Relaxed structures from a DFT study of S on As's site at the Ga core of the 90° Shockley partial in GaAs (F-43m)

They can include metastable forms and reference structures, such as a clean host or a free molecule. Learned potentials proposed many of the starting structures, and made any amorphous part.

The defect in the dipole's cell (As287Ga288S, charge -1), relaxed in r2SCAN:
576
Lattice="19.6274 -19.6999 0.0151 21.968 19.6999 -0.0305 0 0 16.0337" pbc="T T T"
As 20.428 -16.83 0.029
Ga 22.715 -16.001 0.022
As 15.673 -13.541 0.027
As 22.616 -13.547 0.014
Ga 17.991 -12.718 0.024
Ga 24.897 -12.695 0.004
As 10.981 -10.259 0.03
As 17.964 -10.254 0.015
Ga 13.308 -9.412 0.014
Ga 20.283 -9.439 0.01
As 20.318 -6.978 0.006
Ga 22.636 -6.156 -0.001
Ga 29.464 -6.249 0.002
Ga 8.593 -6.124 0.019
Ga 15.699 -6.142 0.007
As 8.501 -3.666 0.018
As 36.184 -3.734 0.029
Ga 3.807 -2.869 0.022
Ga 18.19 -2.867 0.001
As 18.519 -0.421 0.006
As 38.161 -0.428 0.009
Ga 1.113 0.411 0.036
As 35.429 2.808 0.024
As 21.144 2.871 -0.009
Ga 23.483 3.702 -0.013
Ga 37.731 3.692 0.014
Ga 16.652 3.763 -0.006
As 30.605 6.096 0.023
As 16.713 6.195 -0.001
As 23.587 6.159 -0.007
Ga 32.946 6.942 0.017
Ga 19.009 7.003 -0.007
Ga 25.921 6.968 -0.003
As 19.022 9.448 -0.001
As 25.95 9.431 -0.002
Ga 14.428 10.227 0.014
Ga 21.321 10.269 -0.007
Ga 28.276 10.253 0.01
As 14.392 12.661 0.049
As 21.278 12.721 -0.005
As 28.246 12.72 -0.001
Ga 16.662 13.524 0.004
Ga 23.58 13.542 -0.007
As 23.473 15.996 -0.01
Ga 18.819 16.818 0.001
Ga 31.741 -3.002 0.104
As 3.456 -0.418 0.084
Ga 35.798 0.329 0.087
Ga 7.895 0.408 0.051
Ga 30.601 3.603 0.061
Ga 13.953 0.627 0.255
As 32.218 -0.687 0.424
Ga 11.684 0.675 1.202
As 12.239 -3.531 1.856
As 28.747 -0.484 1.937
Ga 24.329 0.418 1.928
As 10.967 2.927 1.917
Ga 8.704 7.01 1.945
As 16.975 -16.827 2.037
Ga 19.272 -15.995 2.033
As 19.167 -13.538 2.024
As 26.048 -13.514 1.994
Ga 14.466 -12.754 2.033
Ga 21.469 -12.72 2.017
As 14.464 -10.264 2.02
As 21.434 -10.264 2.011
As 28.309 -10.261 1.983
Ga 30.618 -9.495 1.993
Ga 9.819 -9.396 2.036
Ga 16.798 -9.437 2.022
Ga 23.735 -9.439 2.007
As 30.609 -7.074 1.991
As 16.838 -6.966 2.023
As 23.759 -6.988 2.003
As 9.827 -6.895 2.021
Ga 19.175 -6.155 2.013
Ga 26.064 -6.182 1.993
Ga 12.168 -6.04 1.963
As 5.023 -3.674 2.036
As 19.303 -3.693 2.015
As 26.151 -3.729 1.99
Ga 21.643 -2.859 1.997
Ga 28.456 -2.937 1.982
Ga 14.691 -2.822 1.986
Ga 35.089 -2.83 2.041
As 21.965 -0.411 1.984
Ga 17.497 0.422 2.042
Ga 39.289 0.413 2.002
As 4.24 2.873 2.011
As 17.719 2.875 2
As 24.643 2.867 1.98
Ga 34.179 3.532 2.043
Ga 6.495 3.747 1.971
Ga 20.028 3.705 1.999
Ga 27.025 3.655 1.984
Ga 13.207 3.836 1.96
As 27.095 6.131 1.994
As 34.106 6.053 2.014
As 13.271 6.249 1.995
As 20.13 6.16 1.998
Ga 29.447 6.933 2.034
Ga 15.578 6.999 2.002
Ga 22.442 6.988 1.997
As 15.58 9.431 2.013
As 22.473 9.446 2
As 29.465 9.427 2.014
Ga 17.868 10.261 2.002
Ga 24.79 10.269 2.001
As 17.824 12.706 2.002
As 24.76 12.73 2.001
Ga 20.111 13.534 1.999
Ga 27.077 13.565 2.005
As 20.001 15.981 1.994
Ga 22.28 16.815 1.992
As 21.982 19.272 1.998
Ga 32.884 -6.229 2.082
As 32.853 -3.807 2.127
Ga 7.337 -2.796 2.055
As 15.193 -0.409 2.073
As 34.636 -0.444 2.075
Ga 4.637 0.426 2.074
As 31.727 2.73 2.091
As 7.022 -0.347 2.185
Ga 31.059 0.323 2.266
S 11.802 -0.373 3.664
Ga 11.178 -2.785 3.927
Ga 27.645 0.386 3.902
Ga 35.953 0.381 3.907
As 9.853 6.234 3.943
As 20.437 -16.826 4.037
Ga 22.724 -15.996 4.033
As 15.688 -13.535 4.032
As 22.618 -13.545 4.021
Ga 18.002 -12.715 4.027
Ga 24.908 -12.723 4.011
As 10.98 -10.266 4.033
As 17.973 -10.255 4.021
As 24.866 -10.277 4.007
Ga 27.162 -9.477 3.991
Ga 13.301 -9.393 4.013
Ga 20.289 -9.44 4.016
As 20.324 -6.983 4.012
As 27.16 -7.046 3.995
As 13.322 -6.895 3.99
Ga 29.468 -6.319 3.99
Ga 22.637 -6.155 4.005
Ga 15.681 -6.116 4.026
Ga 8.677 -6.006 4.032
As 29.47 -3.91 3.971
As 22.753 -3.701 4
As 36.236 -3.739 4.012
As 15.78 -3.647 4.035
As 8.69 -3.476 4.036
Ga 3.783 -2.879 4.03
Ga 18.164 -2.85 4.017
Ga 25.07 -2.881 3.991
As 3.455 -0.423 4.032
As 25.338 -0.429 3.974
As 38.279 -0.428 4.043
Ga 1.134 0.418 4.019
Ga 14.07 0.437 4.048
Ga 20.866 0.425 4.016
As 28.158 2.814 4.009
As 35.458 2.831 4.039
As 14.276 2.895 3.954
As 21.157 2.875 3.998
As 7.587 2.982 4.001
Ga 16.591 3.693 3.997
Ga 23.496 3.702 3.987
Ga 37.755 3.703 4.009
Ga 9.858 3.809 3.953
As 16.681 6.146 4.004
As 23.601 6.165 3.995
Ga 32.946 6.933 4.013
Ga 12.142 7.029 3.999
Ga 18.984 6.972 4
Ga 25.936 6.985 3.994
As 19.009 9.423 4.001
As 12.133 9.451 4
As 25.974 9.458 4
Ga 14.439 10.226 4.02
Ga 21.31 10.255 4.004
Ga 28.307 10.299 4.009
As 14.419 12.653 4.042
As 21.27 12.709 4.004
As 28.308 12.79 4.004
Ga 16.687 13.521 4.013
Ga 23.571 13.533 4.003
As 23.457 15.986 4
Ga 18.869 16.818 4.01
Ga 31.698 -3.036 4.148
As 18.513 -0.406 4.077
Ga 30.597 3.571 4.088
As 30.605 6.074 4.058
Ga 8.081 0.585 4.242
As 31.226 -0.632 4.628
Ga 10.315 0.566 5.308
As 28.909 -0.608 5.735
As 34.887 -0.453 5.932
As 10.966 2.893 5.901
Ga 19.278 -15.994 6.046
As 19.168 -13.536 6.035
As 26.049 -13.508 6.025
Ga 14.508 -12.705 6.03
Ga 21.471 -12.72 6.029
As 21.434 -10.264 6.022
As 28.313 -10.258 5.996
As 14.483 -10.232 6.015
Ga 30.614 -9.469 6.019
Ga 9.817 -9.399 6.034
Ga 16.813 -9.426 6.023
Ga 23.735 -9.44 6.01
As 16.851 -6.964 6.016
As 23.758 -6.991 6.009
As 30.61 -7.043 6.018
As 9.825 -6.9 6.035
Ga 19.184 -6.153 6.015
Ga 26.066 -6.195 6
Ga 12.166 -6.052 6.006
As 26.142 -3.75 5.997
As 5.003 -3.698 6.026
As 19.31 -3.698 6.01
As 12.228 -3.544 6.022
Ga 28.446 -3.002 5.953
Ga 21.646 -2.865 6.004
Ga 35.102 -2.915 6.009
Ga 7.303 -2.804 6.032
As 21.968 -0.417 6.011
Ga 24.286 0.435 5.986
Ga 39.368 0.429 6.026
As 4.235 2.878 6.025
As 17.695 2.871 6.008
As 24.624 2.88 5.998
Ga 13.243 3.731 5.983
Ga 20.019 3.695 5.998
Ga 26.99 3.692 5.983
Ga 34.262 3.683 6.036
Ga 6.498 3.751 6.026
As 13.261 6.173 5.988
As 20.124 6.154 6.004
As 27.082 6.157 6.005
As 34.157 6.151 6.022
Ga 8.711 7.006 5.964
Ga 15.56 6.974 6.01
Ga 22.44 6.978 5.999
Ga 29.432 6.959 6.031
As 15.575 9.414 6.02
As 22.471 9.436 6.005
As 29.459 9.443 6.019
Ga 17.87 10.239 6.007
Ga 24.788 10.256 6.005
As 17.837 12.681 6.005
As 24.753 12.716 6.005
Ga 20.121 13.529 6.014
Ga 27.068 13.547 6.004
As 20.022 15.979 6.015
Ga 22.301 16.821 6.016
As 22.065 19.285 6.033
As 16.978 -16.822 6.051
Ga 32.907 -6.264 6.063
As 32.881 -3.835 6.109
Ga 14.644 -2.782 6.057
As 6.782 -0.389 6.083
Ga 4.49 0.419 6.062
Ga 17.311 0.431 6.063
As 31.931 2.805 6.112
As 14.896 -0.329 6.198
Ga 32.624 0.415 6.337
As 10.222 -0.396 7.635
Ga 27.879 0.405 7.839
Ga 10.807 -2.782 7.938
As 25.479 -0.421 7.922
Ga 35.938 0.374 7.936
Ga 9.88 3.756 7.924
Ga 22.727 -15.993 8.045
As 15.679 -13.531 8.042
As 22.628 -13.537 8.033
Ga 17.999 -12.712 8.04
Ga 24.909 -12.68 8.019
As 10.979 -10.251 8.045
As 17.967 -10.249 8.033
As 24.881 -10.237 8.015
Ga 13.309 -9.414 8.02
Ga 20.286 -9.435 8.026
Ga 27.185 -9.434 8
As 20.321 -6.975 8.024
As 27.205 -6.989 8.005
As 13.347 -6.933 7.994
Ga 22.639 -6.153 8.014
Ga 29.511 -6.194 8.016
Ga 8.591 -6.121 8.043
Ga 15.697 -6.139 8.02
As 36.23 -3.783 8.008
As 8.501 -3.663 8.044
As 15.824 -3.68 8.015
As 22.759 -3.694 8.009
As 29.567 -3.742 7.998
Ga 18.184 -2.865 8.015
Ga 25.081 -2.863 7.99
As 18.514 -0.419 8.01
As 38.25 -0.432 8.013
Ga 20.841 0.427 7.993
As 28.191 2.848 7.962
As 35.452 2.821 8.038
As 7.634 2.879 8.007
As 21.141 2.875 8.007
As 14.369 3.006 8.011
Ga 23.479 3.706 8
Ga 37.759 3.706 8.029
Ga 16.65 3.764 8.015
As 30.606 6.097 8.031
As 9.849 6.192 7.954
As 16.715 6.196 8.015
As 23.585 6.162 8.009
Ga 12.14 6.989 7.99
Ga 19.01 7.003 8.011
Ga 25.919 6.971 8.012
Ga 32.941 6.954 8.02
As 12.136 9.416 7.993
As 19.024 9.448 8.016
As 25.949 9.434 8.015
Ga 14.433 10.216 8.027
Ga 21.325 10.266 8.014
Ga 28.275 10.255 8.024
As 21.285 12.718 8.019
As 28.246 12.722 8.016
Ga 16.69 13.48 8.007
Ga 23.588 13.541 8.016
As 23.484 15.994 8.019
Ga 18.854 16.802 8.015
As 20.444 -16.825 8.054
Ga 3.818 -2.869 8.051
As 3.502 -0.414 8.12
Ga 1.168 0.42 8.089
Ga 7.928 0.405 8.072
Ga 30.606 3.602 8.061
As 14.406 12.649 8.057
Ga 31.885 -3.012 8.171
Ga 13.885 0.631 8.303
As 32.447 -0.623 8.641
Ga 11.648 0.616 9.331
As 34.694 -0.605 9.802
As 12.239 -3.57 9.88
As 28.756 -0.47 9.908
Ga 24.319 0.422 9.938
As 10.974 2.932 9.917
As 19.169 -13.534 10.042
As 26.049 -13.507 10.008
Ga 14.466 -12.748 10.044
Ga 21.473 -12.716 10.034
As 14.461 -10.259 10.033
As 21.437 -10.26 10.028
As 28.309 -10.265 9.997
Ga 30.616 -9.504 10.008
Ga 16.795 -9.435 10.037
Ga 23.739 -9.434 10.021
As 30.605 -7.082 10.007
As 16.833 -6.963 10.038
As 23.766 -6.982 10.016
As 9.826 -6.899 10.04
Ga 19.171 -6.152 10.027
Ga 26.073 -6.173 10.006
Ga 12.172 -6.054 9.969
As 19.297 -3.69 10.03
As 26.162 -3.718 9.995
Ga 35.104 -3.021 10.027
Ga 21.636 -2.858 10.009
Ga 28.47 -2.927 9.995
Ga 14.68 -2.807 10
As 21.957 -0.409 9.993
Ga 17.5 0.42 10.048
Ga 39.277 0.425 10.036
As 4.246 2.87 10.032
As 17.721 2.876 10.018
As 24.638 2.869 9.993
Ga 34.154 3.56 10.03
Ga 20.026 3.707 10.017
Ga 27.02 3.656 9.998
Ga 6.495 3.755 9.988
Ga 13.215 3.829 9.985
As 27.092 6.131 10.008
As 34.099 6.069 10.019
As 13.275 6.243 10.013
As 20.13 6.162 10.017
Ga 29.441 6.938 10.041
Ga 8.708 7.005 9.956
Ga 15.58 6.995 10.02
Ga 22.443 6.988 10.017
As 15.583 9.426 10.029
As 22.474 9.445 10.021
As 29.463 9.428 10.027
Ga 17.872 10.256 10.024
Ga 24.79 10.268 10.021
As 17.827 12.7 10.029
As 24.763 12.728 10.023
Ga 20.114 13.529 10.022
Ga 27.08 13.564 10.027
As 20.003 15.98 10.024
Ga 22.283 16.817 10.018
As 21.974 19.274 10.028
As 16.984 -16.818 10.057
Ga 19.285 -15.988 10.054
Ga 9.815 -9.394 10.052
Ga 32.893 -6.303 10.104
As 5.03 -3.674 10.06
Ga 7.346 -2.795 10.093
As 15.213 -0.399 10.078
Ga 4.677 0.425 10.107
As 31.704 2.761 10.115
As 32.856 -3.881 10.197
As 7.063 -0.339 10.223
Ga 31.028 0.367 10.345
As 11.755 -0.363 11.656
Ga 11.181 -2.751 11.937
Ga 27.657 0.378 11.91
Ga 9.858 3.806 11.945
As 15.669 -13.544 12.047
As 22.617 -13.547 12.039
Ga 17.991 -12.723 12.043
Ga 24.907 -12.723 12.027
As 10.98 -10.265 12.049
As 17.964 -10.26 12.037
As 24.863 -10.279 12.023
Ga 27.16 -9.485 12.008
Ga 13.3 -9.391 12.032
Ga 20.283 -9.443 12.031
As 27.154 -7.052 12.01
As 20.319 -6.984 12.026
As 13.32 -6.899 12.008
Ga 29.463 -6.332 12.009
Ga 22.633 -6.157 12.018
Ga 15.675 -6.112 12.042
As 29.451 -3.921 11.985
As 22.748 -3.701 12.009
As 15.774 -3.643 12.049
Ga 3.781 -2.879 12.049
Ga 25.065 -2.878 11.995
Ga 18.157 -2.848 12.033
As 3.449 -0.423 12.047
As 25.34 -0.426 11.977
As 38.073 -0.43 11.976
Ga 1.121 0.415 12.045
Ga 20.869 0.423 12.034
Ga 35.675 0.395 11.995
As 28.151 2.813 12.024
As 35.409 2.85 12.029
As 14.29 2.875 11.971
As 21.158 2.874 12.015
As 7.579 2.995 12.015
Ga 16.586 3.695 12.014
Ga 23.496 3.699 12.006
Ga 37.743 3.691 12.019
As 16.684 6.147 12.023
As 9.851 6.232 11.956
As 23.601 6.161 12.013
Ga 32.941 6.936 12.032
Ga 12.14 7.022 12.014
Ga 18.984 6.975 12.021
Ga 25.935 6.979 12.013
As 12.131 9.443 12.015
As 19.008 9.427 12.026
As 25.973 9.451 12.018
Ga 14.44 10.202 12.041
Ga 21.309 10.256 12.024
Ga 28.304 10.292 12.027
As 21.268 12.71 12.028
As 28.307 12.778 12.022
Ga 16.677 13.507 12.04
Ga 23.569 13.532 12.023
As 23.455 15.986 12.023
Ga 18.834 16.818 12.021
As 20.439 -16.827 12.057
Ga 22.728 -15.998 12.051
Ga 8.671 -6.01 12.052
As 36.209 -3.746 12.072
As 8.7 -3.5 12.056
As 18.52 -0.405 12.089
Ga 14.051 0.405 12.059
Ga 30.573 3.609 12.113
As 30.594 6.097 12.07
As 14.417 12.624 12.074
Ga 31.672 -3.049 12.187
Ga 8.077 0.61 12.315
As 31.143 -0.645 12.606
Ga 10.314 0.609 13.348
As 28.869 -0.641 13.762
As 10.949 2.926 13.926
As 26.043 -13.507 14.044
Ga 21.461 -12.728 14.044
As 21.424 -10.272 14.037
As 28.307 -10.271 14.014
As 14.478 -10.232 14.036
Ga 23.726 -9.45 14.026
Ga 30.607 -9.483 14.033
Ga 16.809 -9.427 14.041
As 30.593 -7.062 14.037
As 16.847 -6.964 14.032
As 23.745 -7.001 14.024
Ga 19.181 -6.153 14.032
Ga 26.051 -6.21 14.015
Ga 12.168 -6.056 14.031
As 26.108 -3.764 14.005
As 5 -3.706 14.041
As 19.31 -3.697 14.024
As 12.226 -3.566 14.028
Ga 28.41 -3.039 13.973
Ga 21.648 -2.865 14.02
Ga 7.301 -2.818 14.033
As 21.975 -0.418 14.031
As 34.716 -0.447 14.04
Ga 24.302 0.427 14.007
Ga 39.213 0.409 14.013
As 4.234 2.874 14.043
As 17.699 2.871 14.024
As 24.625 2.874 14.017
Ga 13.236 3.725 13.979
Ga 20.021 3.693 14.017
Ga 26.99 3.683 14.008
Ga 6.493 3.756 14.039
As 27.083 6.149 14.024
As 34.15 6.145 14.038
As 13.262 6.17 14.004
As 20.126 6.152 14.022
Ga 8.709 6.994 13.979
Ga 15.56 6.973 14.027
Ga 22.442 6.976 14.018
As 15.574 9.411 14.047
As 22.471 9.434 14.023
As 29.458 9.442 14.038
Ga 17.863 10.249 14.03
Ga 24.787 10.252 14.022
As 17.822 12.695 14.041
As 24.751 12.711 14.022
Ga 20.105 13.54 14.029
Ga 27.065 13.54 14.019
As 19.993 15.994 14.031
Ga 22.276 16.827 14.025
As 21.96 19.285 14.013
As 16.95 -16.828 14.061
Ga 19.26 -16.005 14.057
As 19.154 -13.546 14.051
Ga 14.5 -12.707 14.054
Ga 9.818 -9.404 14.054
As 9.827 -6.909 14.051
Ga 32.888 -6.28 14.081
As 32.834 -3.864 14.138
Ga 35.034 -2.899 14.063
Ga 14.636 -2.787 14.075
As 6.753 -0.407 14.108
Ga 4.473 0.412 14.081
Ga 17.332 0.427 14.084
As 31.888 2.838 14.115
Ga 34.227 3.673 14.071
Ga 29.429 6.961 14.058
As 14.939 -0.337 14.202
Ga 32.388 0.426 14.366
As 10.184 -0.394 15.666
Ga 10.804 -2.777 15.924
As 25.493 -0.429 15.948
Ga 27.899 0.392 15.887
Ga 9.873 3.764 15.945
As 24.864 -10.256 16.033
Ga 27.165 -9.463 16.016
As 27.167 -7.028 16.023
As 13.346 -6.928 16.023
As 29.478 -3.825 16.011
As 15.828 -3.683 16.03
As 22.756 -3.696 16.027
Ga 25.08 -2.87 16.015
Ga 20.849 0.423 16.019
As 28.192 2.84 15.986
As 7.629 2.881 16.02
As 14.364 3.014 16.022
As 9.847 6.197 15.981
Ga 12.139 6.992 16.002
As 12.133 9.418 16.011
